Relaxed structures from a DFT study of interstitial H near the interface of amorphous Al2O3 on amorphous In3GaZn2O8

They can include metastable forms and reference structures, such as a clean host or a free molecule. Learned potentials proposed many of the starting structures, and made any amorphous part.

A periodic cell (Al104Ga20HIn60O316Zn40, charge +1), relaxed in HSE06:
541
Lattice="11 11 0 -11 11 0 0 0 26.1985" pbc="T T T"
O -3.468 9.455 0.24
O 7.538 9.48 0.247
O 0.327 10.055 0.195
O 0.328 21.066 0.2
In -2.742 3.52 0.389
In -2.763 14.52 0.399
O -5.463 7.174 0.615
O 5.531 7.197 0.609
In 2.587 3.758 0.654
In 2.585 14.756 0.651
Zn -4.082 11.213 0.795
Zn 6.917 11.24 0.789
Zn -7.421 11.345 0.757
Zn 3.605 11.341 0.763
O -1.763 5.173 1.024
Ga -5.255 5.294 1.046
O -1.749 16.16 1.027
Ga -5.252 16.316 1.042
In 3.462 7.468 1.092
O 1.306 7.705 1.132
In -1.625 9.076 1.078
O -5.005 14.183 1.131
O 5.998 14.204 1.144
In 3.467 18.465 1.083
O 1.315 18.713 1.125
In -1.618 20.094 1.078
O 3.878 5.225 1.413
In 0.102 6 1.413
O 3.873 16.221 1.418
In 0.107 17.009 1.404
Zn 0.07 2.409 1.607
Zn 0.06 13.418 1.597
O -1.803 2.256 1.707
O -7.727 9.678 1.738
O 3.272 9.674 1.742
O -1.812 13.255 1.708
Zn -9.664 9.702 1.942
Zn 1.333 9.707 1.939
O -7.691 13.035 1.916
O 3.312 13.034 1.915
O 1.056 3.977 2.265
O 1.055 14.975 2.263
O -1.535 7.482 2.411
O -5.125 11.121 2.44
O 5.866 11.135 2.43
O -1.525 18.487 2.4
O -2.133 10.484 2.583
O 8.876 10.493 2.592
O -10.118 11.795 2.576
O 0.869 11.791 2.56
Zn -2.531 5.72 2.729
Zn -2.518 16.721 2.723
O -4.474 5.667 2.765
In -5.628 13.123 2.776
In 5.367 13.134 2.778
O -4.461 16.671 2.752
O -7.079 7.275 3.14
O 3.919 7.265 3.144
Zn 4.143 5.171 3.416
Zn 4.148 16.18 3.417
Zn -2.11 2.701 3.54
Ga -0.659 11.081 3.493
Ga 10.349 11.086 3.504
Ga -8.631 12.531 3.479
Ga 2.357 12.523 3.46
Zn -2.104 13.699 3.543
O 0.582 6.492 3.61
In -6.72 9.447 3.564
O 0.264 9.433 3.635
In 4.271 9.435 3.573
O 0.59 17.501 3.609
O 0.27 20.437 3.637
O -1.55 4.487 4.023
O -3.825 12.956 3.959
O 7.172 12.958 3.954
O -1.543 15.487 4.027
Ga -0.786 7.724 4.117
Ga -0.777 18.733 4.106
O -4.857 8.934 4.218
O 6.148 8.93 4.189
In -3.722 10.692 4.162
In 7.272 10.696 4.151
O -6.248 14.506 4.186
O 4.736 14.505 4.199
In 0.664 4.428 4.309
Zn 2.327 7.092 4.292
O 3.521 11.329 4.293
O -7.437 11.354 4.292
In 0.666 15.438 4.306
Zn 2.338 18.102 4.296
O -0.951 1.471 4.623
In -4.553 6.906 4.597
In 6.449 6.905 4.581
O -0.968 12.451 4.624
O 2.686 5.261 4.836
O 2.685 16.265 4.834
O 1.791 2.573 4.887
O 1.781 13.569 4.865
O -2.445 7.129 5.013
O -2.442 18.138 4.998
O -8.034 8.704 5.231
O 2.961 8.681 5.237
Zn 1.201 9.474 5.378
Zn 1.204 20.483 5.388
O -2.18 10.147 5.62
O 8.824 10.169 5.611
In -4.659 13.894 5.622
In 6.333 13.873 5.625
O -4.133 4.986 5.692
O -4.119 15.997 5.688
O -0.145 8.087 5.897
O -0.149 19.1 5.892
Zn -6.625 11.515 6.045
O -4.597 11.508 6.027
Zn 4.341 11.488 6.041
O 6.358 11.479 5.996
In -2.027 4.974 6.056
In -2.017 15.986 6.056
In 3.142 3.87 6.21
In 3.15 14.842 6.174
O 0.12 4.844 6.284
O -5.808 6.948 6.289
O 5.206 6.946 6.28
O 0.127 15.853 6.292
Zn 1.184 1.596 6.531
In -1.878 12.028 6.493
In 9.174 12.038 6.496
Zn 1.175 12.556 6.481
O -6.448 13.398 6.622
O 4.543 13.368 6.617
O -2.87 2.935 6.766
O -2.865 13.956 6.784
In -2.109 19.402 6.828
In -2.104 8.392 6.859
O 1.214 10.632 6.872
O -9.826 10.661 6.867
Zn 0.389 6.56 7.061
In 3.899 8.236 7.123
In -7.082 8.281 7.119
Zn 0.402 17.579 7.055
Zn -5.138 5.459 7.315
Zn -5.114 16.472 7.322
O -0.382 2.019 7.51
O -0.386 12.975 7.462
O -1.643 6.395 7.648
O -6.654 10.312 7.618
O 4.334 10.275 7.614
O -1.631 17.425 7.64
O 2.142 13.799 7.716
O 2.15 2.83 7.759
O 1.804 7.732 7.88
O 1.806 18.777 7.852
O -3.804 8.746 8.005
O 7.204 8.748 7.99
In -4.529 10.768 8.037
In 6.461 10.758 8.004
O 4.198 4.718 8.093
O 4.188 15.685 8.094
Ga 0.94 9.438 8.21
Ga 0.946 20.475 8.221
O 8.379 11.556 8.423
O -2.613 11.57 8.458
In -6.965 13.542 8.706
In 4.014 13.53 8.697
O -0.797 9.089 8.773
O -0.797 20.162 8.819
O -4.164 4.807 8.934
O 5.965 12.704 8.942
In -3.195 13.8 8.882
In 7.799 13.756 8.863
O -4.143 15.834 8.94
O -5.019 12.727 8.968
In 0.376 13.974 9.032
In 0.377 2.994 9.116
O 4.381 8.001 9.224
O -6.623 8.054 9.232
Zn -2.352 5.585 9.258
Zn -2.335 16.615 9.252
O -1.558 3.83 9.744
O -1.491 14.873 9.74
Zn 2.272 7.49 9.831
O 1.833 9.65 9.825
O -9.146 9.662 9.825
In 3.963 10.094 9.823
Zn 2.333 18.542 9.791
In 6.563 8.142 9.868
In -4.437 8.152 9.896
In -7.016 10.131 9.865
O -7.716 12.092 10.012
O 3.285 12.07 10.009
In 4.873 16.179 10.047
In 4.814 5.233 10.053
O -4.907 10.178 10.207
O 6.065 10.163 10.198
In 9.29 11.074 10.211
Ga -0.852 8.058 10.341
In -1.765 11.154 10.285
O -0.115 1.31 10.371
O 1.769 3.76 10.425
O -2.493 7.185 10.432
O -0.123 12.347 10.369
O 1.788 14.653 10.373
O -2.479 18.206 10.428
Ga -0.826 19.06 10.351
Zn 1.513 11.438 10.63
O 0.566 17.919 10.591
O 0.532 6.938 10.695
Zn -9.468 11.425 10.682
O 4.616 14.247 10.736
O -6.396 14.29 10.72
Zn 5.972 12.649 10.943
O 7.98 12.671 10.919
O -2.995 12.793 10.936
Zn -5.011 12.747 10.972
O 3.231 17.288 11.017
O 3.2 6.315 11.094
O -4.995 6.511 11.153
O 6.008 6.528 11.153
O -1.175 9.528 11.531
Ga 2.993 13.723 11.563
Ga -8.03 13.78 11.556
O -1.113 20.5 11.562
In 1.455 16.273 11.664
In -1.78 2.984 11.903
In 1.398 5.31 11.886
In -1.664 14.092 11.892
O -7.305 9.518 12.008
O 3.704 9.506 11.968
Zn -3.151 6.392 12.165
Zn -3.136 17.412 12.167
In -6.539 7.473 12.295
In 4.483 7.474 12.313
O -8.907 12.323 12.327
O 2.101 12.262 12.331
O -0.217 4.077 12.522
O -0.153 15.341 12.598
O -3.04 15.549 12.624
O -3.072 4.539 12.681
O -4.809 8.56 12.718
O -5.656 12.237 12.696
O 5.308 12.207 12.698
O 2.886 4.096 12.847
O 6.197 8.569 12.766
Zn -5.514 10.348 12.781
Zn 5.493 10.333 12.758
O 2.801 15.082 12.818
O -0.986 1.45 13.338
Ga -1.132 8.957 13.308
O -0.95 12.475 13.283
Ga -1.077 19.917 13.341
O -2.35 7.583 13.53
In 2.356 9.425 13.498
O -2.347 18.583 13.538
Ga 0.842 1.426 13.625
In -8.583 9.393 13.642
Ga 0.858 12.404 13.632
O 0.576 8.35 13.734
O 0.596 19.215 13.767
O 3.387 7.638 14.032
O 3.37 18.509 14.005
O 0.949 5.64 14.104
Ga -5.079 13.027 14.223
O 5.556 14.831 14.238
Al -3.657 4.174 14.29
Al -0.02 4.206 14.255
Ga 5.831 12.982 14.255
O -5.314 14.872 14.257
Al -3.471 15.211 14.3
Al 0.048 15.238 14.332
Zn 3.824 4.347 14.406
Zn 3.714 15.454 14.391
O -9.729 10.881 14.537
O -3.281 13.418 14.485
O 7.638 13.404 14.503
In -3.923 8.527 14.593
In 7.121 8.573 14.622
O 1.378 10.883 14.575
O -4.629 10.489 14.667
O 0.965 2.848 14.773
O 9.382 9.926 14.827
O -1.558 9.958 14.827
O 6.197 10.468 14.767
O 0.909 13.788 14.803
O 1.193 16.462 14.793
Al 0.718 7.081 14.981
O -1.547 15.496 15.069
Al 0.756 18.112 15.149
In -1.853 12.104 15.22
In 9.154 12.119 15.231
O -1.463 4.434 15.271
O -3.753 5.624 15.389
O -3.727 16.684 15.381
O -7.88 9.44 15.671
O 3.198 9.476 15.741
H 4.048 9.938 15.715
O 4.04 5.755 15.884
O -0.823 7.255 15.87
Al 3.667 7.56 15.858
Al -7.358 7.678 15.869
O -5.392 7.668 15.922
O 5.591 7.677 15.943
O -5.736 12.574 15.943
O 3.976 16.796 15.876
O -0.847 18.265 15.937
Al -2.073 5.972 16
O 5.199 12.582 15.996
Al -2.047 16.942 15.998
O 1.937 6.959 16.224
Al -9.17 10.514 16.243
O 3.031 3.531 16.282
Al -1.267 8.964 16.306
Al 1.773 10.553 16.306
Al -4.841 11.066 16.297
O 2.936 14.551 16.288
Al -1.28 19.991 16.345
Al 5.763 5.834 16.4
Al -5.31 5.85 16.405
Al 6.165 11.121 16.391
O 1.936 18.132 16.423
Al 2.206 16.266 16.54
Al 1.238 2.637 16.554
O -2.951 8.456 16.604
O 8.018 8.535 16.639
Al 1.201 13.643 16.592
O -0.603 2.068 16.714
Al 2.364 5.205 16.682
O -0.647 13.027 16.734
O -3.159 11.39 16.797
O 7.854 11.428 16.804
O -8.921 12.128 16.847
O 0.294 9.694 16.928
O 2.062 12.144 16.886
O 0.277 20.73 16.913
O 0.681 4.355 17.005
Al -6.456 13.858 16.971
Al 4.459 13.913 16.985
O 0.527 15.286 17.101
O -5.283 15.185 17.242
O 5.677 15.2 17.239
Al -1.237 3.655 17.273
O -5.5 9.851 17.38
O 5.428 9.862 17.395
Al -1.252 14.564 17.432
Al -4.5 8.266 17.491
Al 6.485 8.273 17.5
O -2.129 5.231 17.609
O -2.15 16.15 17.574
O -2.993 13.876 17.848
O 8.024 13.937 17.771
O -7.071 7.772 17.876
O 3.839 7.765 17.865
O -4.417 6.417 17.956
O -4.414 17.428 17.965
Al -3.77 4.492 18.105
Al -3.763 15.444 18.142
O -8.415 10.25 18.193
O 2.568 10.248 18.187
Al -6.906 9.426 18.346
Al 7.915 12.298 18.346
O 2.466 16.328 18.337
O 2.539 5.325 18.433
Al 4.061 9.402 18.408
Al -3.095 12.219 18.354
O -6.803 13.026 18.458
O 4.152 13.067 18.479
Al 0.823 20.631 18.65
O 1.429 2.594 18.722
Al 0.816 9.63 18.692
Al -8.468 12.125 18.695
Al 2.511 12.143 18.74
O 1.386 13.581 18.766
Al 2.674 17.977 18.847
Al 2.688 6.972 18.956
Al 1.071 15.404 19.04
O -0.792 3.534 19.109
Al 1.08 4.397 19.051
O 6.444 11.656 19.121
O 1.318 8.022 19.175
O -4.206 8.559 19.241
O 6.754 8.568 19.247
O -4.548 11.616 19.169
O -0.849 14.496 19.224
O 1.304 19.024 19.166
O -0.876 20.127 19.239
O -0.863 9.118 19.268
O 0.033 5.791 19.432
O -1.684 11.885 19.374
O 9.313 11.93 19.358
O 0.001 16.777 19.45
Al -0.126 1.888 19.471
O -10.22 11.236 19.509
Al -0.142 12.869 19.548
O 0.791 11.229 19.553
Al -3.816 6.829 19.689
Al -3.829 17.833 19.696
O -3.542 4.774 19.86
Al -1.589 5.068 19.887
Al -0.365 7.46 19.908
O -3.547 15.777 19.884
Al -1.601 16.071 19.948
Al -0.366 18.468 19.896
O -2.101 6.838 20.014
Al -5.942 12.569 19.976
Al 5.051 12.586 19.967
O -2.115 17.845 20.009
O -6.496 9.406 20.13
O 4.491 9.394 20.162
Al 9.458 10.391 20.237
Al -4.652 10.014 20.29
Al 6.347 10.031 20.294
Al -1.55 10.364 20.272
O -7.683 11.909 20.395
O 3.326 11.899 20.405
O 3.415 6.807 20.549
O 3.4 17.798 20.472
O 1.823 4.332 20.872
O -5.1 6.428 20.866
O 5.906 6.429 20.894
O 1.822 15.321 20.854
O 7.948 10.246 21.041
O -5.117 13.865 20.977
O 5.884 13.873 20.963
O -3.059 10.226 21.067
O 0.44 1.935 21.213
Al -6.224 7.795 21.249
Al 4.801 7.797 21.318
O 0.434 12.922 21.271
Al -4.896 15.668 21.337
Al 6.103 15.676 21.312
Al -10.061 11.223 21.419
O -5.464 11.403 21.383
O 5.552 11.411 21.363
O -8.948 9.85 21.531
O 2.05 9.844 21.549
Al -7.235 10.514 21.471
Al 3.763 10.514 21.494
Al 0.932 11.213 21.482
O -1.194 4.664 21.584
Al 2.913 5.518 21.634
O 0.11 7.464 21.619
O -1.211 15.679 21.63
Al 2.908 16.529 21.581
O 0.091 18.475 21.616
O -0.612 10.427 21.738
O 10.394 10.443 21.703
O -4.885 8.823 21.942
O 6.136 8.844 21.958
Al 1.347 3.121 22.062
Al 1.351 14.136 22.07
O 4.327 4.602 22.219
O 4.322 15.616 22.19
Al -4.519 12.703 22.31
Al 6.484 12.725 22.299
Al 1.662 8.175 22.387
Al 1.657 19.176 22.36
Al 0.065 5.777 22.486
Al 0.059 16.792 22.505
O -7.419 8.26 22.555
O 3.588 8.294 22.589
Al -3.5 9.592 22.649
Al 7.531 9.621 22.639
O -2.862 13.315 22.695
O 8.145 13.327 22.679
O 1.838 17.321 22.743
O -3.852 4.878 22.821
O 1.841 6.321 22.779
O -3.856 15.873 22.846
Al -2.198 4.142 22.956
O -8.273 13.438 23.003
O 2.733 13.456 23.007
Al -2.211 15.129 22.982
O 0.595 4.062 23.304
O -7.059 10.925 23.28
O 3.956 10.957 23.284
O 0.596 15.073 23.312
Al -0.607 9.995 23.427
O -10.02 11.442 23.402
O 1.002 11.441 23.427
O -2.052 19.937 23.446
Al -0.572 21.029 23.399
O -2.078 8.907 23.459
O 6.994 11.117 23.543
Al -6.887 14.413 23.517
Al 4.114 14.445 23.507
O -4.019 11.094 23.551
O -1.241 5.897 23.724
O -5.449 13.395 23.692
O 5.555 13.422 23.678
O -1.228 16.917 23.757
O 0.71 19.828 23.843
O 0.698 8.818 23.854
Al -8.39 11.872 23.857
Al 2.628 11.901 23.879
O -6.047 6.429 24.108
O 4.97 6.466 24.085
Al -4.496 5.763 24.231
Al -6.908 7.9 24.188
Al 4.099 7.928 24.218
Al 8.535 12.547 24.246
Al -4.485 16.791 24.245
Al -5.629 10.801 24.329
Al 5.386 10.83 24.333
Al -2.464 12.538 24.259
Al -1.806 7.384 24.399
Al -1.795 18.417 24.396
O -1.196 11.326 24.549
O 9.805 11.339 24.543
O -1.676 3.377 24.586
O -1.681 14.372 24.599
O -3.497 7.117 24.828
O -5.661 9.095 24.79
O 5.337 9.129 24.811
O -3.49 18.157 24.823
Al 0.063 3.826 24.946
Al 0.06 14.832 24.951
Al 0.5 0.596 25.343
O 2.77 8.052 25.345
Al 0.511 11.589 25.34
O -7.011 14.386 25.302
O 3.987 14.402 25.295
O 2.775 19.049 25.333
O -8.683 11.609 25.53
O 2.329 11.616 25.549
O -4.429 4.617 25.579
Al 0.968 8.405 25.616
O -3.562 12.791 25.64
O 7.444 12.806 25.635
Al -5.343 13.561 25.592
Al 5.672 13.61 25.581
O -4.413 15.664 25.606
Al 0.975 19.416 25.606
O 0.423 2.311 25.843
O -0.791 7.772 25.779
Al -4.504 8.21 25.804
Al 6.501 8.238 25.812
O -5.836 11.746 25.823
O 5.173 11.782 25.82
O 0.423 13.308 25.837
O -0.784 18.793 25.781
O 1.006 4.917 25.964
O 1.01 15.919 25.965
